Relaxed structures: GaGeTe on MoSe2

In the stack, the two sheets are strained by up to about 3% to share a cell.

The stack (Ga18Ge18Mo13Se26Te18), relaxed in r2SCAN+rVV10:
93
Lattice="12.0375 0 0 -6.0188 10.4248 0 0 0 29.1615" pbc="T T F"
Se 6.943 0.267 7.011
Se 3.705 1.068 7.012
Se 0.465 1.872 7.007
Se 9.26 2.675 7.009
Se 6.019 3.475 7.014
Se 2.778 4.278 7.012
Se -0.462 5.08 7.012
Se 8.335 5.881 7.012
Se 5.091 6.682 7.011
Se 1.851 7.485 7.012
Se -1.389 8.286 7.013
Se -4.629 9.086 7.009
Se 4.165 9.89 7.007
Mo 8.796 0.805 8.654
Mo 5.555 1.604 8.662
Mo 2.317 2.404 8.658
Mo -0.923 3.208 8.655
Mo 7.872 4.01 8.661
Mo 4.629 4.811 8.663
Mo 1.39 5.614 8.662
Mo -1.851 6.415 8.664
Mo 6.943 7.215 8.659
Mo 3.702 8.02 8.657
Mo 0.462 8.822 8.663
Mo -2.779 9.621 8.661
Mo 6.018 10.423 8.65
Se 6.947 0.272 10.31
Se 3.702 1.064 10.311
Se 0.464 1.865 10.297
Se 9.268 2.675 10.302
Se 6.021 3.476 10.313
Se 2.778 4.274 10.313
Se -0.459 5.075 10.312
Se 8.334 5.88 10.314
Se 5.087 6.686 10.31
Se 1.852 7.49 10.313
Se -1.391 8.286 10.317
Se -4.636 9.085 10.303
Se 4.164 9.895 10.294
Te 0.307 2.493 13.987
Te 4.324 2.489 13.975
Te 8.329 2.485 13.982
Te -1.699 5.964 13.974
Te 2.316 5.96 13.975
Te 6.331 5.96 13.976
Te -3.696 9.44 13.981
Te 0.31 9.432 13.976
Te 4.325 9.431 13.989
Ga 0.313 0.17 15.255
Ga 4.323 0.172 15.255
Ga 8.332 0.17 15.255
Ga -1.698 3.648 15.255
Ga 2.319 3.646 15.255
Ga 6.327 3.645 15.256
Ga -3.701 7.119 15.254
Ga 0.309 7.119 15.253
Ga 4.323 7.116 15.256
Ge 0.312 0.171 17.674
Ge 4.323 0.171 17.672
Ge 8.334 0.171 17.675
Ge -1.697 3.646 17.674
Ge 2.316 3.644 17.673
Ge 6.329 3.644 17.674
Ge -3.701 7.12 17.674
Ge 0.308 7.119 17.674
Ge 4.323 7.118 17.676
Ge 2.318 1.328 18.478
Ge 6.327 1.329 18.479
Ge 10.342 1.33 18.477
Ge 0.31 4.802 18.477
Ge 4.323 4.801 18.479
Ge 8.335 4.803 18.477
Ge -1.697 8.279 18.478
Ge 2.315 8.278 18.478
Ge 6.331 8.278 18.478
Ga 2.318 1.328 20.897
Ga 6.327 1.328 20.897
Ga 10.342 1.328 20.895
Ga 0.312 4.802 20.895
Ga 4.322 4.801 20.896
Ga 8.333 4.803 20.895
Ga -1.697 8.281 20.896
Ga 2.316 8.279 20.895
Ga 6.33 8.279 20.896
Te 0.31 2.486 22.172
Te 4.322 2.487 22.174
Te 8.335 2.487 22.172
Te -1.696 5.962 22.171
Te 2.316 5.962 22.172
Te 6.328 5.962 22.172
Te -3.703 9.436 22.173
Te 0.31 9.437 22.173
Te 4.323 9.437 22.173
